Relaxed structures from a DFT study of S substituting for Ni at the coincidence interface of NiAl(110) with Ru(0001)

They can include metastable forms and reference structures, such as a clean host or a free molecule. Learned potentials proposed many of the starting structures, and made any amorphous part.

A periodic cell (Al56Ni55Ru60S), relaxed in r2SCAN with the first 31 atoms held:
172
Lattice="0 8.0993 0 -11.4542 -4.0497 0 -1.27 0 22.9982" pbc="T T T"
Ru -9.828 -2.694 18.972
Ru -12.131 -1.323 18.952
Ru -7.493 -1.332 18.971
Ru -9.79 0.001 18.965
Ru -5.289 0.001 19.039
Ru -12.131 1.324 18.952
Ru -7.493 1.334 18.971
Ru -2.93 1.272 18.964
Ru -9.828 2.695 18.972
Ru -5.188 2.766 18.962
Ru -12.036 4.05 19.011
Ru -7.566 4.05 18.987
Ru -5.188 5.334 18.962
Ru -2.93 6.829 18.964
Ru -2.924 4.05 19.089
Al -11.429 -2.161 21.174
Al -8.602 -2.043 21.175
Ni -7.287 0.001 21.225
Ni -4.118 0.001 21.246
Ni -1.669 0.001 21.24
Al -5.777 1.871 21.181
Al -8.602 2.044 21.175
Al -11.429 2.162 21.174
Al -2.874 2.252 21.186
Ni -9.928 4.05 21.223
Ni -4.55 4.05 21.21
Ni -1.196 4.05 21.193
Al -2.874 5.849 21.186
Al -5.777 6.229 21.181
Ni -10.062 0.001 21.402
Ni -7.091 4.05 21.38
Ni -8.763 -2.046 0.231
Ni -5.886 -2.004 0.233
Al -4.441 0.001 0.214
Ni -8.762 2.049 0.231
Ni -5.885 2.008 0.235
Ni -3.028 2.037 0.203
Ni -0.171 2.037 0.203
Al -10.215 4.051 0.197
Al -1.598 4.051 0.214
Ni -3.025 6.067 0.204
Ni -0.173 6.067 0.202
Al -10.202 0.003 0.296
Al -7.323 0.002 0.274
Al -1.604 0.003 0.3
Al -7.313 4.052 0.257
Al -4.448 4.053 0.308
Ni -8.756 4.053 2.24
Al -10.184 -2.027 2.258
Al -7.319 -2.023 2.268
Ni -8.749 0.003 2.278
Ni -5.876 0.002 2.256
Ni -3.035 0.003 2.277
Ni -0.151 0.003 2.266
Al -10.184 2.032 2.258
Al -7.318 2.028 2.269
Al -4.452 2.024 2.266
Al -1.595 2.028 2.255
Ni -5.89 4.052 2.287
Ni -3.015 4.052 2.273
Ni -0.171 4.053 2.269
Al -4.451 6.08 2.264
Al -1.595 6.076 2.255
Ni -11.607 -2.028 4.277
Ni -8.74 -2.009 4.295
Al -10.181 0.002 4.281
Al -7.3 0.002 4.294
Al -4.459 0.002 4.297
Al -1.586 0.002 4.279
Ni -11.607 2.032 4.276
Ni -8.74 2.012 4.294
Ni -5.882 2.033 4.296
Ni -3.023 2.025 4.293
Al -10.161 4.051 4.283
Al -7.328 4.052 4.295
Al -4.45 4.052 4.296
Al -1.588 4.052 4.273
Ni -5.882 6.07 4.295
Ni -3.023 6.079 4.293
Al -10.18 -2.026 6.301
Al -7.306 -2.022 6.327
Ni -11.629 0.001 6.275
Ni -8.742 0.001 6.311
Ni -5.868 0.001 6.342
Ni -3.011 0 6.299
Al -10.18 2.028 6.301
Al -7.307 2.025 6.327
Al -4.447 2.024 6.329
Al -1.572 2.024 6.31
Ni -11.591 4.051 6.287
Ni -8.742 4.051 6.342
Ni -5.893 4.051 6.313
Ni -2.985 4.051 6.291
Al -4.447 6.078 6.328
Al -1.571 6.078 6.31
Al -10.228 0.001 8.244
Al -4.386 4.05 8.243
Ni -8.769 -1.984 8.337
Al -7.323 0.002 8.329
Al -4.385 0.003 8.34
Al -1.555 0 8.273
Ni -8.769 1.989 8.338
Al -10.176 4.053 8.341
Al -1.56 4.053 8.347
Ni -11.583 -2.033 8.374
Ni -11.58 2.036 8.376
Ni -5.905 2.007 8.395
Ni -2.969 2.033 8.352
Al -7.341 4.052 8.379
Ni -5.902 6.095 8.395
Ni -2.972 6.068 8.35
Ni -5.637 4.055 10.159
Ni -11.479 0.004 10.348
Ni -9.072 0.004 10.274
Ni -2.8 0.004 10.311
Al -10.117 -2.282 10.416
Al -7.341 -1.658 10.42
Ni -5.669 0.002 10.354
Al -7.34 1.663 10.421
Al -4.408 1.952 10.405
Al -1.57 2.203 10.394
Al -10.117 2.289 10.417
Ni -11.777 4.054 10.352
Ni -3.116 4.053 10.367
Al -1.571 5.904 10.391
Al -4.405 6.155 10.408
S -7.58 4.052 10.997
Ru -1.421 4.054 12.545
Ru -8.3 -2.652 12.603
Ru -10.587 -1.267 12.615
Ru -5.933 -1.329 12.631
Ru -8.215 0.002 12.63
Ru -3.729 0.006 12.601
Ru -10.584 1.274 12.617
Ru -5.935 1.333 12.634
Ru -1.383 1.282 12.641
Ru -8.299 2.656 12.603
Ru -3.651 2.728 12.644
Ru -10.56 4.053 12.606
Ru -3.651 5.378 12.648
Ru -1.383 6.822 12.639
Ru -5.946 4.053 12.692
Ru -9.809 -2.693 14.735
Ru -7.503 -1.354 14.744
Ru -12.102 -1.344 14.712
Ru -9.779 0.002 14.739
Ru -12.101 1.348 14.711
Ru -2.931 1.344 14.724
Ru -7.504 1.357 14.746
Ru -9.81 2.697 14.735
Ru -5.209 2.704 14.747
Ru -5.208 5.401 14.749
Ru -2.931 6.761 14.721
Ru -5.229 0.002 14.765
Ru -12.067 4.051 14.782
Ru -7.523 4.052 14.763
Ru -2.929 4.051 14.783
Ru -3.708 0.001 16.838
Ru -1.396 4.052 16.819
Ru -5.967 -1.354 16.875
Ru -10.563 -1.339 16.869
Ru -8.256 -0.001 16.873
Ru -10.563 1.339 16.87
Ru -1.389 1.345 16.879
Ru -5.966 1.355 16.873
Ru -8.273 2.698 16.87
Ru -3.671 2.697 16.88
Ru -10.54 4.05 16.861
Ru -5.995 4.05 16.893
Ru -8.273 5.401 16.871
Ru -3.669 5.404 16.88
Ru -1.39 6.756 16.878

A periodic cell (Al56Ni55Ru60S), relaxed in r2SCAN with the first 31 atoms held:
172
Lattice="0 8.0993 0 -11.4542 -4.0497 0 -1.27 0 22.9982" pbc="T T T"
Ru -9.828 -2.694 18.972
Ru -12.131 -1.323 18.952
Ru -7.493 -1.332 18.971
Ru -9.79 0.001 18.965
Ru -5.289 0.001 19.039
Ru -12.131 1.324 18.952
Ru -7.493 1.334 18.971
Ru -2.93 1.272 18.964
Ru -9.828 2.695 18.972
Ru -5.188 2.766 18.962
Ru -12.036 4.05 19.011
Ru -7.566 4.05 18.987
Ru -5.188 5.334 18.962
Ru -2.93 6.829 18.964
Ru -2.924 4.05 19.089
Al -11.429 -2.161 21.174
Al -8.602 -2.043 21.175
Ni -7.287 0.001 21.225
Ni -4.118 0.001 21.246
Ni -1.669 0.001 21.24
Al -5.777 1.871 21.181
Al -8.602 2.044 21.175
Al -11.429 2.162 21.174
Al -2.874 2.252 21.186
Ni -9.928 4.05 21.223
Ni -4.55 4.05 21.21
Ni -1.196 4.05 21.193
Al -2.874 5.849 21.186
Al -5.777 6.229 21.181
Ni -10.062 0.001 21.402
Ni -7.091 4.05 21.38
Ni -8.776 -2.046 0.23
Ni -5.894 -2.005 0.232
Al -4.45 0.001 0.21
Ni -8.775 2.049 0.231
Ni -5.893 2.008 0.233
Ni -3.033 2.036 0.203
Ni -0.181 2.038 0.195
Al -10.229 4.05 0.196
Al -1.604 4.051 0.214
Ni -3.031 6.067 0.205
Ni -0.181 6.065 0.196
Al -10.214 0.003 0.297
Al -7.331 0.001 0.272
Al -1.61 0.002 0.298
Al -7.323 4.051 0.254
Al -4.455 4.052 0.306
Ni -8.78 4.055 2.231
Al -10.214 -2.028 2.26
Al -7.335 -2.024 2.261
Ni -8.77 -0.003 2.271
Ni -5.891 0.002 2.256
Ni -3.05 0.006 2.264
Ni -0.174 -0.005 2.268
Al -10.208 2.029 2.259
Al -7.341 2.026 2.261
Al -4.468 2.023 2.26
Al -1.603 2.027 2.259
Ni -3.025 4.047 2.267
Ni -5.905 4.051 2.277
Ni -0.192 4.056 2.275
Al -4.462 6.079 2.26
Al -1.609 6.075 2.257
Ni -11.635 -2.027 4.314
Ni -8.771 -2.021 4.274
Al -10.2 0.002 4.276
Al -7.333 -0.002 4.289
Al -4.478 0.002 4.293
Al -1.619 -0.002 4.274
Ni -11.636 2.026 4.314
Ni -8.768 2.023 4.284
Ni -5.918 2.031 4.282
Ni -3.044 2.024 4.28
Al -10.195 4.048 4.268
Al -4.463 4.048 4.285
Al -7.357 4.052 4.278
Al -1.617 4.05 4.28
Ni -5.896 6.069 4.282
Ni -3.046 6.073 4.291
Al -10.216 -2.029 6.317
Al -7.326 -2.024 6.293
Ni -11.642 0.042 6.27
Ni -8.791 -0.032 6.311
Ni -5.908 -0.002 6.331
Ni -3.03 0.031 6.314
Al -10.19 2.028 6.315
Al -7.356 2.019 6.303
Al -4.495 2.022 6.297
Al -1.603 2.027 6.322
Ni -11.632 4.009 6.267
Ni -5.912 4.048 6.267
Ni -3.01 4.021 6.327
Ni -8.813 4.076 6.323
Al -4.465 6.079 6.308
Al -1.631 6.071 6.319
Ni -8.667 -2.054 8.344
Al -10.187 0.037 8.269
Al -7.343 -0.005 8.346
Al -1.639 -0.041 8.271
Ni -5.933 2.001 8.339
Ni -3.161 2.051 8.35
Al -7.327 4.042 8.27
Al -4.506 4.053 8.275
Ni -5.895 6.094 8.339
Al -4.479 0.002 8.362
Ni -11.642 2.02 8.379
Ni -8.735 2.04 8.369
Al -10.18 4.025 8.356
Al -1.651 4.071 8.36
Ni -3.092 6.053 8.379
S -11.635 -2.017 9.032
Ni -8.866 -0.013 10.239
Ni -5.925 4.049 10.169
Ni -2.934 0.004 10.265
Ni -8.57 4.01 10.349
Al -7.264 -1.976 10.423
Ni -11.388 -0.039 10.392
Ni -5.935 0 10.372
Al -7.326 1.939 10.432
Al -4.582 1.966 10.424
Al -10.185 2.208 10.406
Ni -11.882 4.08 10.382
Ni -3.294 4.09 10.364
Al -1.633 5.872 10.409
Al -4.52 6.169 10.429
Al -9.916 -2.227 10.582
Al -1.919 2.239 10.567
Ru -10.491 4.046 12.539
Ru -1.404 4.057 12.536
Ru -5.94 -1.344 12.635
Ru -8.183 0.004 12.603
Ru -3.714 0.006 12.608
Ru -10.561 1.274 12.641
Ru -5.946 1.349 12.637
Ru -8.27 2.733 12.638
Ru -3.637 2.715 12.646
Ru -5.947 4.053 12.63
Ru -8.251 5.368 12.646
Ru -3.629 5.395 12.646
Ru -1.356 6.814 12.646
Ru -10.575 -1.267 12.68
Ru -1.341 1.286 12.684
Ru -9.794 -2.696 14.741
Ru -7.498 -1.35 14.744
Ru -12.093 -1.346 14.739
Ru -9.758 0.007 14.739
Ru -2.92 1.342 14.73
Ru -12.088 1.353 14.722
Ru -7.498 1.351 14.747
Ru -9.795 2.692 14.741
Ru -5.203 2.71 14.735
Ru -7.495 4.047 14.724
Ru -5.202 5.391 14.733
Ru -2.916 6.763 14.718
Ru -5.222 0.003 14.754
Ru -12.057 4.046 14.792
Ru -2.923 4.053 14.775
Ru -3.703 0 16.84
Ru -10.53 4.049 16.848
Ru -1.394 4.054 16.821
Ru -5.961 -1.356 16.864
Ru -10.553 -1.338 16.878
Ru -8.251 -0.002 16.881
Ru -10.555 1.339 16.878
Ru -1.385 1.341 16.888
Ru -5.96 1.357 16.865
Ru -8.263 2.701 16.867
Ru -3.667 2.698 16.88
Ru -5.989 4.049 16.886
Ru -8.262 5.397 16.869
Ru -3.667 5.405 16.877
Ru -1.385 6.756 16.885

A slab (Al56Ni55Ru60S), relaxed in r2SCAN with the first 31 atoms held:
172
Lattice="0 8.0993 0 -11.4542 -4.0497 0 0 0 33.82" pbc="T T F"
Ru -9.828 -2.691 12.832
Ru -7.493 -1.33 12.831
Ru -9.79 0.003 12.825
Ru -7.493 1.337 12.831
Ru -2.93 1.274 12.824
Ru -9.828 2.698 12.832
Ru -0.677 2.729 12.812
Ru -5.188 2.769 12.822
Ru -7.566 4.053 12.847
Ru -5.188 5.337 12.822
Ru -0.677 5.376 12.812
Ru -2.93 6.832 12.824
Ru -5.289 0.003 12.898
Ru -0.582 0.003 12.871
Ru -2.924 4.053 12.949
Al -11.429 -2.158 15.034
Al -8.602 -2.04 15.035
Al -5.777 -1.868 15.041
Al -5.777 1.874 15.041
Al -8.602 2.047 15.035
Al -11.429 2.165 15.034
Al -2.874 2.255 15.046
Al -2.874 5.851 15.046
Ni -7.287 0.003 15.085
Ni -4.118 0.003 15.106
Ni -1.669 0.003 15.1
Ni -9.928 4.053 15.083
Ni -4.55 4.053 15.07
Ni -1.196 4.053 15.053
Ni -7.091 4.053 15.24
Ni -10.062 0.003 15.262
S -9.784 0.002 4.814
Ru -10.583 -1.405 6.449
Ru -8.167 0.005 6.444
Ru -10.581 1.414 6.448
Ru -8.231 -2.735 6.524
Ru -5.965 -1.346 6.517
Ru -3.686 0.006 6.518
Ru -5.963 1.356 6.516
Ru -1.384 1.355 6.517
Ru -8.234 2.743 6.524
Ru -3.664 2.693 6.516
Ru -10.545 4.055 6.507
Ru -5.951 4.058 6.524
Ru -1.434 4.057 6.521
Ru -3.664 5.414 6.515
Ru -1.382 6.752 6.517
Ru -9.798 -2.689 8.582
Ru -7.508 -1.344 8.589
Ru -9.792 0.002 8.597
Ru -5.219 0.004 8.585
Ru -0.632 0.004 8.597
Ru -7.509 1.353 8.587
Ru -2.924 1.353 8.585
Ru -9.798 2.696 8.58
Ru -5.211 2.709 8.597
Ru -0.629 2.699 8.579
Ru -7.499 4.053 8.574
Ru -2.933 4.053 8.589
Ru -5.212 5.399 8.599
Ru -0.628 5.408 8.578
Ru -2.924 6.753 8.583
Ru -8.268 -2.7 10.746
Ru -10.56 -1.337 10.741
Ru -5.97 -1.348 10.726
Ru -8.265 0.004 10.734
Ru -3.707 0.003 10.702
Ru -10.56 1.342 10.741
Ru -1.39 1.346 10.739
Ru -5.97 1.355 10.724
Ru -8.268 2.706 10.747
Ru -3.672 2.701 10.746
Ru -10.544 4.052 10.689
Ru -5.997 4.053 10.746
Ru -1.404 4.054 10.691
Ru -3.672 5.405 10.744
Ru -1.39 6.759 10.74
Ni -10.041 -2.047 17.091
Ni -7.162 -2.004 17.096
Al -8.603 0.002 17.138
Al -5.719 0.003 17.075
Al -0.038 0.002 17.055
Ni -7.162 2.008 17.095
Ni -4.301 2.037 17.067
Ni -1.447 2.038 17.062
Ni -10.041 2.052 17.091
Al -8.591 4.053 17.117
Al -2.871 4.052 17.077
Ni -4.3 6.067 17.067
Ni -1.447 6.067 17.063
Al -2.879 0.003 17.158
Al -5.722 4.052 17.171
Al -0.022 4.052 17.16
Al -8.605 -2.022 19.129
Al -5.732 -2.02 19.127
Ni -7.163 0.002 19.121
Ni -4.313 0.002 19.133
Ni -1.432 0.002 19.122
Al -8.605 2.026 19.13
Al -5.733 2.024 19.127
Al -2.871 2.028 19.121
Al -0.015 2.024 19.124
Ni -10.045 4.052 19.097
Ni -7.175 4.052 19.139
Ni -4.286 4.052 19.137
Ni -1.449 4.052 19.144
Al -2.871 6.075 19.122
Al -0.014 6.079 19.124
Ni -10.038 0.002 19.155
Al -2.87 0.002 21.144
Al -0.008 0.002 21.146
Al -8.608 4.051 21.146
Al -5.737 4.052 21.149
Ni -10.035 -2.025 21.161
Ni -7.176 -2.024 21.153
Al -8.606 0.002 21.172
Al -5.746 0.002 21.159
Ni -10.034 2.029 21.162
Ni -7.175 2.027 21.153
Ni -4.303 2.026 21.152
Ni -1.436 2.028 21.154
Al -2.866 4.051 21.166
Al -0.005 4.052 21.176
Ni -4.303 6.077 21.154
Ni -1.436 6.075 21.154
Al -8.603 -2.022 23.179
Al -5.739 -2.02 23.163
Ni -7.19 0.001 23.211
Ni -4.298 0.002 23.176
Ni -1.438 0.002 23.175
Al -8.602 2.025 23.179
Al -5.739 2.023 23.163
Al -2.872 2.029 23.164
Al -0.009 2.027 23.181
Ni -10.033 4.051 23.183
Ni -7.174 4.051 23.178
Ni -4.313 4.051 23.18
Ni -1.421 4.051 23.216
Al -2.872 6.073 23.164
Al -0.009 6.075 23.181
Ni -10.033 0.001 23.259
Ni -10.033 -2.045 25.186
Ni -7.159 -2.006 25.172
Al -5.719 0.002 25.182
Al -2.866 0.002 25.188
Al -0.024 0.002 25.205
Ni -10.033 2.047 25.186
Ni -7.16 2.009 25.172
Ni -4.306 2.026 25.176
Ni -1.452 2.045 25.174
Al -8.588 4.051 25.206
Al -5.745 4.051 25.189
Al -2.893 4.051 25.185
Ni -4.306 6.076 25.178
Ni -1.452 6.058 25.173
Al -11.428 0.002 25.318
Al -8.636 0.001 25.315
Ni -7.07 0.001 27.105
Ni -4.292 0.002 27.108
Ni -1.492 0.002 27.114
Ni -10.032 4.051 27.134
Ni -7.12 4.051 27.114
Ni -4.32 4.051 27.11
Ni -1.542 4.051 27.107
Al -8.559 -2.038 27.248
Al -8.558 2.04 27.25
Al -0.053 6.091 27.249
Al -5.722 -2.023 27.318
Al -5.722 2.026 27.319
Al -2.89 2.026 27.319
Al -0.053 2.011 27.25
Al -2.89 6.076 27.318

A slab (Al56Ni55Ru60S), relaxed in r2SCAN with the first 31 atoms held:
172
Lattice="0 8.0993 0 -11.4542 -4.0497 0 0 0 33.82" pbc="T T F"
Ru -9.828 -2.691 12.832
Ru -7.493 -1.33 12.831
Ru -9.79 0.003 12.825
Ru -7.493 1.337 12.831
Ru -2.93 1.274 12.824
Ru -9.828 2.698 12.832
Ru -0.677 2.729 12.812
Ru -5.188 2.769 12.822
Ru -7.566 4.053 12.847
Ru -5.188 5.337 12.822
Ru -0.677 5.376 12.812
Ru -2.93 6.832 12.824
Ru -5.289 0.003 12.898
Ru -0.582 0.003 12.871
Ru -2.924 4.053 12.949
Al -11.429 -2.158 15.034
Al -8.602 -2.04 15.035
Al -5.777 -1.868 15.041
Al -5.777 1.874 15.041
Al -8.602 2.047 15.035
Al -11.429 2.165 15.034
Al -2.874 2.255 15.046
Al -2.874 5.851 15.046
Ni -7.287 0.003 15.085
Ni -4.118 0.003 15.106
Ni -1.669 0.003 15.1
Ni -9.928 4.053 15.083
Ni -4.55 4.053 15.07
Ni -1.196 4.053 15.053
Ni -7.091 4.053 15.24
Ni -10.062 0.003 15.262
Ru -8.252 -2.699 6.513
Ru -5.961 -1.35 6.513
Ru -10.544 -1.343 6.512
Ru -8.248 0.006 6.511
Ru -3.679 0.006 6.515
Ru -10.544 1.35 6.512
Ru -5.961 1.357 6.514
Ru -1.382 1.356 6.515
Ru -8.252 2.706 6.512
Ru -3.672 2.697 6.515
Ru -10.537 4.055 6.505
Ru -5.963 4.056 6.519
Ru -1.384 4.055 6.509
Ru -3.672 5.409 6.515
Ru -1.383 6.751 6.515
Ru -9.795 -2.693 8.586
Ru -7.506 -1.347 8.592
Ru -9.793 0.003 8.574
Ru -5.219 0.003 8.579
Ru -0.631 0.003 8.587
Ru -7.506 1.354 8.593
Ru -2.922 1.354 8.585
Ru -9.795 2.699 8.586
Ru -5.214 2.706 8.592
Ru -0.631 2.7 8.581
Ru -7.505 4.052 8.574
Ru -2.928 4.053 8.588
Ru -5.214 5.4 8.594
Ru -0.631 5.406 8.581
Ru -2.923 6.752 8.584
Ru -8.268 -2.701 10.733
Ru -10.56 -1.337 10.742
Ru -5.968 -1.349 10.73
Ru -8.264 0.003 10.732
Ru -3.708 0.003 10.7
Ru -10.56 1.343 10.742
Ru -1.39 1.346 10.745
Ru -5.967 1.355 10.729
Ru -8.268 2.707 10.734
Ru -3.672 2.702 10.743
Ru -10.546 4.053 10.699
Ru -5.995 4.053 10.741
Ru -1.402 4.053 10.68
Ru -3.672 5.404 10.742
Ru -1.39 6.76 10.745
Ni -10.042 -2.045 17.094
Ni -7.16 -2.002 17.095
Al -8.601 0.003 17.137
Al -5.717 0.003 17.076
Al -0.039 0.003 17.055
Ni -7.161 2.007 17.096
Ni -4.301 2.038 17.067
Ni -1.449 2.038 17.064
Ni -10.041 2.052 17.093
Al -8.59 4.053 17.117
Al -2.873 4.053 17.075
Ni -4.3 6.068 17.066
Ni -1.449 6.068 17.064
Al -2.881 0.003 17.159
Al -5.722 4.053 17.172
Al -0.025 4.053 17.156
Al -8.604 -2.021 19.128
Al -5.731 -2.018 19.129
Ni -10.04 0.003 19.143
Ni -7.161 0.003 19.122
Ni -4.312 0.004 19.136
Ni -1.434 0.003 19.125
Al -8.604 2.028 19.129
Al -5.732 2.025 19.13
Al -2.872 2.029 19.122
Al -0.017 2.025 19.124
Ni -10.045 4.053 19.101
Ni -7.175 4.053 19.141
Ni -4.287 4.053 19.139
Ni -1.451 4.054 19.135
Al -2.873 6.077 19.122
Al -0.016 6.081 19.124
Al -5.735 4.053 21.148
Ni -10.038 -2.026 21.155
Ni -7.18 -2.021 21.152
Al -8.609 0.004 21.164
Al -5.746 0.003 21.158
Al -2.865 0.003 21.15
Al -0.009 0.004 21.154
Ni -10.038 2.032 21.155
Ni -7.179 2.028 21.153
Ni -4.297 2.026 21.157
Ni -1.437 2.027 21.153
Al -8.613 4.053 21.15
Al -2.865 4.053 21.163
Al -0.006 4.053 21.17
Ni -4.297 6.08 21.158
Ni -1.437 6.08 21.152
Al -8.611 -2.021 23.18
Al -5.741 -2.017 23.154
Ni -10.027 0.005 23.237
Ni -7.204 0.004 23.21
Ni -4.292 0.004 23.169
Ni -1.433 0.004 23.198
Al -8.611 2.029 23.18
Al -5.741 2.025 23.154
Al -2.861 2.029 23.181
Al -0.012 2.033 23.179
Ni -10.04 4.054 23.206
Ni -7.172 4.053 23.169
Ni -4.305 4.053 23.183
Ni -1.43 4.053 23.199
Al -2.861 6.077 23.181
Al -0.012 6.074 23.179
Ni -10.046 -2.038 25.207
Ni -7.162 -2 25.161
Al -5.721 0.004 25.162
Al -2.867 0.004 25.197
Al -0.011 0.004 25.209
Ni -10.047 2.047 25.207
Ni -7.162 2.008 25.162
Ni -4.32 2.023 25.164
Ni -1.415 2.037 25.227
Al -8.582 4.054 25.198
Al -5.747 4.054 25.178
Al -2.891 4.053 25.181
Ni -4.319 6.085 25.166
Ni -1.416 6.071 25.227
Al -8.656 0.004 25.32
Al -0.01 4.054 25.256
Ni -7.059 0.004 27.088
Ni -4.321 0.004 27.1
Ni -1.438 0.005 27.121
Ni -10.021 4.054 27.132
Ni -7.115 4.054 27.109
Ni -4.33 4.053 27.098
Al -8.537 -2.038 27.239
Al -8.536 2.047 27.24
Ni -1.629 4.053 27.171
Al -11.444 -2.005 27.328
Al -5.725 -2.024 27.32
Al -11.442 2.014 27.327
Al -5.725 2.032 27.32
Al -2.914 1.996 27.289
Al -2.913 6.111 27.29
S -11.375 0.005 28.598
